Relaxed structures from a DFT study of SiH3CH3 adsorbed on Ni/Si-terminated NiSi(010) (axes b < a < c)

They can include metastable forms and reference structures, such as a clean host or a free molecule. Learned potentials proposed many of the starting structures, and made any amorphous part.

A slab (CH6Ni40Si41), relaxed in rev-vdW-DF2 with the first 32 atoms held:
88
Lattice="11.2008 0 0 -5.6004 10.3126 0 0 0 25" pbc="T T F"
Ni 1.742 0.04 6
Ni 7.342 0.04 6
Si -0.473 0.931 6
Si 5.128 0.931 6
Ni 1.058 2.618 6
Ni 6.659 2.618 6
Si 3.273 3.509 6
Si 8.873 3.509 6
Ni 1.742 5.196 6
Ni 7.343 5.196 6
Si -0.473 6.087 6
Si 5.128 6.087 6
Ni 1.058 7.774 6
Ni 6.659 7.774 6
Si -2.328 8.666 6
Si 3.273 8.666 6
Si 2.328 1.647 7.682
Si 7.928 1.647 7.682
Ni -1.058 2.538 7.682
Ni 4.542 2.538 7.682
Si 0.473 4.225 7.682
Si 6.073 4.225 7.682
Ni -1.742 5.117 7.682
Ni 3.858 5.117 7.682
Si -3.273 6.803 7.682
Si 2.328 6.803 7.682
Ni -1.058 7.695 7.682
Ni 4.542 7.695 7.682
Si 0.473 9.382 7.682
Si 6.073 9.382 7.682
Ni -1.742 10.273 7.682
Ni 3.858 10.273 7.682
Ni 1.747 0.047 9.344
Si 5.156 0.914 9.349
Si 3.238 3.529 9.323
Si 5.162 6.076 9.318
Ni 6.673 7.785 9.337
Si 3.243 8.694 9.327
Ni 7.343 0.054 9.355
Si -0.478 0.942 9.359
Ni 1.045 2.63 9.355
Ni 6.668 2.623 9.378
Si 8.871 3.507 9.362
Ni 1.729 5.225 9.379
Ni 7.356 5.202 9.354
Si -0.473 6.117 9.357
Ni 1.053 7.8 9.354
Si -2.323 8.662 9.356
Ni 4.549 7.698 10.895
Si 2.348 1.63 11.023
Ni 4.53 2.559 10.952
Si 0.462 4.195 11.041
Si 6.051 4.246 11.028
Ni -1.735 5.138 11.028
Ni 3.871 5.145 10.996
Si 6.078 9.383 11.015
Ni -1.72 10.257 11.014
Si 7.905 1.587 11.098
Ni -1.093 2.541 11.064
Si -3.298 6.803 11.054
Si 2.324 6.854 11.069
Ni -1.071 7.699 11.086
Si 0.517 9.332 11.106
Ni 3.867 10.28 11.057
Ni 1.775 5.22 12.542
Ni 1.744 0.077 12.578
Si 5.162 0.96 12.582
Ni 1.097 2.643 12.576
Ni 6.618 2.665 12.563
Si 3.231 3.478 12.639
Si 8.748 3.527 12.645
Ni 7.286 5.251 12.595
Si -0.333 6.054 12.618
Ni 6.59 7.821 12.587
Si 3.369 8.603 12.639
Si -0.369 0.917 12.671
Si 5.132 6.082 12.681
Si -2.465 8.633 12.669
Ni 7.305 -0.001 12.804
Ni 1.158 7.804 12.839
H 7.659 0.352 14.323
H 0.726 7.689 14.377
Si 1.295 9.21 14.806
H -1.081 9.876 15.265
H 2.407 8.776 15.705
C -0.158 9.778 15.856
H 5.662 0.441 16.315
H -0.34 9.046 16.658

A slab (CH6Ni40Si41), relaxed in rev-vdW-DF2 with the first 32 atoms held:
88
Lattice="11.2008 0 0 -5.6004 10.3126 0 0 0 25" pbc="T T F"
Ni 1.742 0.04 6
Ni 7.342 0.04 6
Si -0.473 0.931 6
Si 5.128 0.931 6
Ni 1.058 2.618 6
Ni 6.659 2.618 6
Si 3.273 3.509 6
Si 8.873 3.509 6
Ni 1.742 5.196 6
Ni 7.343 5.196 6
Si -0.473 6.087 6
Si 5.128 6.087 6
Ni 1.058 7.774 6
Ni 6.659 7.774 6
Si -2.328 8.666 6
Si 3.273 8.666 6
Si 2.328 1.647 7.682
Si 7.928 1.647 7.682
Ni -1.058 2.538 7.682
Ni 4.542 2.538 7.682
Si 0.473 4.225 7.682
Si 6.073 4.225 7.682
Ni -1.742 5.117 7.682
Ni 3.858 5.117 7.682
Si -3.273 6.803 7.682
Si 2.328 6.803 7.682
Ni -1.058 7.695 7.682
Ni 4.542 7.695 7.682
Si 0.473 9.382 7.682
Si 6.073 9.382 7.682
Ni -1.742 10.273 7.682
Ni 3.858 10.273 7.682
Si -0.439 0.92 9.319
Ni 1.071 2.629 9.337
Si 8.845 3.537 9.328
Ni 1.747 5.203 9.344
Si 5.156 6.071 9.349
Si 3.239 8.684 9.325
Ni 1.755 0.045 9.354
Ni 7.33 0.067 9.38
Si 5.127 0.96 9.357
Ni 6.654 2.643 9.353
Si 3.276 3.505 9.355
Ni 7.344 5.21 9.354
Si -0.479 6.098 9.359
Ni 1.046 7.785 9.355
Ni 6.667 7.779 9.377
Si -2.33 8.664 9.361
Ni -1.051 2.542 10.898
Si 0.48 4.227 11.019
Ni 3.881 5.1 11.012
Si 2.347 6.784 11.024
Ni 4.53 7.713 10.955
Si 0.461 9.349 11.039
Si 6.051 9.4 11.029
Ni -1.735 10.293 11.03
Ni 3.872 10.301 10.997
Si 2.304 1.648 11.054
Si 7.925 1.697 11.067
Ni 4.528 2.542 11.083
Si 6.114 4.179 11.103
Ni -1.732 5.125 11.057
Si -3.297 6.745 11.095
Ni -1.094 7.697 11.062
Ni 7.376 0.063 12.54
Ni 1.688 0.094 12.595
Si 5.269 0.896 12.613
Ni 0.995 2.664 12.587
Si 8.961 3.447 12.631
Ni 1.744 5.233 12.583
Si 5.151 6.11 12.6
Ni 1.097 7.8 12.575
Ni 6.614 7.816 12.563
Si 3.231 8.634 12.638
Si -2.457 8.678 12.645
Si -0.465 0.927 12.68
Si 3.142 3.478 12.676
Si -0.37 6.076 12.673
Ni 6.755 2.65 12.834
Ni 7.316 5.155 12.792
H 6.199 2.575 14.333
H 7.607 5.509 14.332
Si 6.817 4.07 14.787
H 5.557 4.592 15.404
H 8.964 3.201 15.721
C 8.01 3.549 16.143
H 7.579 2.728 16.735
H 8.215 4.394 16.816

A slab (CH6Ni40Si41), relaxed in rev-vdW-DF2 with the first 32 atoms held:
88
Lattice="11.2008 0 0 -5.6004 10.3126 0 0 0 25" pbc="T T F"
Ni 1.742 0.04 6
Ni 7.342 0.04 6
Si -0.473 0.931 6
Si 5.128 0.931 6
Ni 1.058 2.618 6
Ni 6.659 2.618 6
Si 3.273 3.509 6
Si 8.873 3.509 6
Ni 1.742 5.196 6
Ni 7.343 5.196 6
Si -0.473 6.087 6
Si 5.128 6.087 6
Ni 1.058 7.774 6
Ni 6.659 7.774 6
Si -2.328 8.666 6
Si 3.273 8.666 6
Si 2.328 1.647 7.682
Si 7.928 1.647 7.682
Ni -1.058 2.538 7.682
Ni 4.542 2.538 7.682
Si 0.473 4.225 7.682
Si 6.073 4.225 7.682
Ni -1.742 5.117 7.682
Ni 3.858 5.117 7.682
Si -3.273 6.803 7.682
Si 2.328 6.803 7.682
Ni -1.058 7.695 7.682
Ni 4.542 7.695 7.682
Si 0.473 9.382 7.682
Si 6.073 9.382 7.682
Ni -1.742 10.273 7.682
Ni 3.858 10.273 7.682
Si -0.438 0.92 9.319
Ni 1.071 2.629 9.337
Si 8.845 3.538 9.328
Ni 1.747 5.203 9.344
Si 5.156 6.071 9.349
Si 3.239 8.684 9.325
Ni 1.755 0.045 9.355
Ni 7.33 0.067 9.38
Si 5.127 0.96 9.357
Ni 6.654 2.643 9.353
Si 3.276 3.505 9.355
Ni 7.344 5.21 9.354
Si -0.478 6.098 9.359
Ni 1.046 7.785 9.355
Ni 6.667 7.779 9.377
Si -2.33 8.664 9.361
Ni -1.05 2.542 10.897
Si 0.48 4.228 11.018
Ni 3.881 5.1 11.011
Si 2.348 6.785 11.024
Ni 4.53 7.713 10.955
Si 0.461 9.35 11.04
Si 6.051 9.4 11.03
Ni -1.735 10.293 11.029
Ni 3.872 10.301 10.997
Si 2.304 1.648 11.054
Si 7.926 1.696 11.066
Ni 4.528 2.542 11.083
Si 6.114 4.179 11.103
Ni -1.732 5.125 11.057
Si -3.296 6.745 11.095
Ni -1.094 7.697 11.062
Ni 7.376 0.064 12.54
Ni 1.688 0.094 12.595
Si 5.269 0.898 12.613
Ni 0.995 2.666 12.587
Si 8.963 3.446 12.632
Ni 1.744 5.234 12.582
Si 5.152 6.109 12.598
Ni 1.097 7.8 12.575
Ni 6.615 7.815 12.563
Si 3.23 8.635 12.637
Si -2.456 8.678 12.645
Si -0.465 0.929 12.68
Si 3.142 3.479 12.676
Si -0.37 6.077 12.673
Ni 6.757 2.65 12.835
Ni 7.317 5.154 12.792
H 6.216 2.565 14.335
H 7.608 5.509 14.331
Si 6.821 4.068 14.786
H 5.556 4.588 15.397
H 8.971 3.22 15.737
C 8.008 3.554 16.15
H 7.579 2.725 16.733
H 8.195 4.398 16.83

A slab (CH6Ni40Si41), relaxed in rev-vdW-DF2 with the first 32 atoms held:
88
Lattice="11.2008 0 0 -5.6004 10.3126 0 0 0 25" pbc="T T F"
Ni 1.742 0.04 6
Ni 7.342 0.04 6
Si -0.473 0.931 6
Si 5.128 0.931 6
Ni 1.058 2.618 6
Ni 6.659 2.618 6
Si 3.273 3.509 6
Si 8.873 3.509 6
Ni 1.742 5.196 6
Ni 7.343 5.196 6
Si -0.473 6.087 6
Si 5.128 6.087 6
Ni 1.058 7.774 6
Ni 6.659 7.774 6
Si -2.328 8.666 6
Si 3.273 8.666 6
Si 2.328 1.647 7.682
Si 7.928 1.647 7.682
Ni -1.058 2.538 7.682
Ni 4.542 2.538 7.682
Si 0.473 4.225 7.682
Si 6.073 4.225 7.682
Ni -1.742 5.117 7.682
Ni 3.858 5.117 7.682
Si -3.273 6.803 7.682
Si 2.328 6.803 7.682
Ni -1.058 7.695 7.682
Ni 4.542 7.695 7.682
Si 0.473 9.382 7.682
Si 6.073 9.382 7.682
Ni -1.742 10.273 7.682
Ni 3.858 10.273 7.682
Si 5.149 0.942 9.325
Ni 1.039 2.628 9.345
Ni 6.663 2.63 9.331
Si 3.237 3.503 9.316
Si 8.868 3.529 9.341
Ni 1.742 5.208 9.345
Si 5.146 6.112 9.336
Si -2.36 8.66 9.346
Ni 1.725 0.041 9.38
Ni 7.357 0.043 9.377
Si -0.473 0.916 9.367
Ni 7.35 5.221 9.366
Si -0.46 6.096 9.352
Ni 1.08 7.79 9.399
Ni 6.65 7.795 9.355
Si 3.295 8.675 9.365
Si 2.316 1.676 11.029
Si 7.948 1.66 11.028
Ni 4.505 2.546 10.981
Ni -1.066 2.555 11.005
Si 0.473 4.226 11.038
Si 6.068 4.181 10.99
Ni -1.722 5.13 11.036
Ni 3.868 5.101 10.951
Ni -1.088 7.694 11.012
Si 0.4 9.41 11.016
Ni -1.76 10.307 10.961
Si -3.287 6.828 11.086
Si 2.36 6.776 11.051
Ni 4.542 7.682 11.078
Si 6.089 9.322 11.114
Ni 3.896 10.28 11.095
Ni 7.25 0.123 12.537
Ni 7.341 5.181 12.529
Ni 1.031 7.822 12.508
Ni 1.763 0.099 12.57
Ni 6.642 2.647 12.567
Ni 1.093 2.687 12.601
Ni 1.763 5.221 12.587
Si 5.212 5.946 12.593
Si -2.378 8.692 12.631
Si 3.112 8.727 12.629
Si 5.117 0.948 12.672
Si -0.374 0.986 12.662
Si 3.252 3.491 12.694
Si 8.802 3.46 12.674
Si -0.377 6.06 12.667
Ni 6.635 7.753 12.85
H 3.916 8.711 14.079
H 6.987 7.578 14.367
Si 5.401 8.209 14.695
H 4.235 6.079 15.379
H 5.682 9.464 15.462
C 4.683 6.944 15.888
H 5.486 6.573 16.545
H 3.911 7.418 16.514

A slab (CH6Ni40Si41), relaxed in rev-vdW-DF2 with the first 32 atoms held:
88
Lattice="11.2008 0 0 -5.6004 10.3126 0 0 0 25" pbc="T T F"
Ni 1.742 0.04 6
Ni 7.342 0.04 6
Si -0.473 0.931 6
Si 5.128 0.931 6
Ni 1.058 2.618 6
Ni 6.659 2.618 6
Si 3.273 3.509 6
Si 8.873 3.509 6
Ni 1.742 5.196 6
Ni 7.343 5.196 6
Si -0.473 6.087 6
Si 5.128 6.087 6
Ni 1.058 7.774 6
Ni 6.659 7.774 6
Si -2.328 8.666 6
Si 3.273 8.666 6
Si 2.328 1.647 7.682
Si 7.928 1.647 7.682
Ni -1.058 2.538 7.682
Ni 4.542 2.538 7.682
Si 0.473 4.225 7.682
Si 6.073 4.225 7.682
Ni -1.742 5.117 7.682
Ni 3.858 5.117 7.682
Si -3.273 6.803 7.682
Si 2.328 6.803 7.682
Ni -1.058 7.695 7.682
Ni 4.542 7.695 7.682
Si 0.473 9.382 7.682
Si 6.073 9.382 7.682
Ni -1.742 10.273 7.682
Ni 3.858 10.273 7.682
Si 5.151 0.942 9.325
Ni 1.039 2.628 9.347
Ni 6.663 2.631 9.332
Si 3.235 3.503 9.315
Si 8.867 3.53 9.34
Ni 1.741 5.208 9.342
Si 5.145 6.114 9.337
Si -2.36 8.66 9.346
Ni 1.725 0.041 9.381
Ni 7.359 0.042 9.378
Si -0.473 0.916 9.368
Ni 7.35 5.221 9.364
Si -0.459 6.096 9.351
Ni 1.081 7.79 9.398
Ni 6.649 7.795 9.354
Si 3.297 8.674 9.368
Ni 3.865 5.102 10.944
Si 2.318 1.675 11.03
Si 7.947 1.66 11.029
Ni 4.506 2.548 10.979
Ni -1.066 2.558 11.004
Si 0.475 4.228 11.039
Si 6.065 4.187 10.989
Ni -1.722 5.13 11.036
Ni -1.085 7.694 11.01
Si 0.401 9.411 11.015
Ni -1.759 10.307 10.96
Si -3.284 6.827 11.08
Si 2.357 6.777 11.052
Ni 4.541 7.679 11.09
Si 6.087 9.321 11.112
Ni 3.895 10.277 11.096
Ni 7.249 0.124 12.538
Ni 7.335 5.186 12.528
Ni 1.03 7.824 12.51
Ni 1.762 0.096 12.571
Ni 6.639 2.649 12.565
Ni 1.095 2.687 12.6
Ni 1.763 5.221 12.589
Si 5.195 5.937 12.612
Si -2.375 8.691 12.629
Si 3.112 8.729 12.639
Si 5.114 0.949 12.673
Si -0.373 0.988 12.653
Si 3.255 3.493 12.693
Si 8.799 3.465 12.67
Si -0.378 6.061 12.669
Ni 6.646 7.753 12.838
H 3.929 8.736 14.08
H 6.968 7.471 14.347
Si 5.403 8.158 14.679
H 4.733 6.998 15.357
H -4.846 10.302 15.549
C 5.763 9.477 15.969
H 4.833 9.885 16.389
H -4.865 9.01 16.787
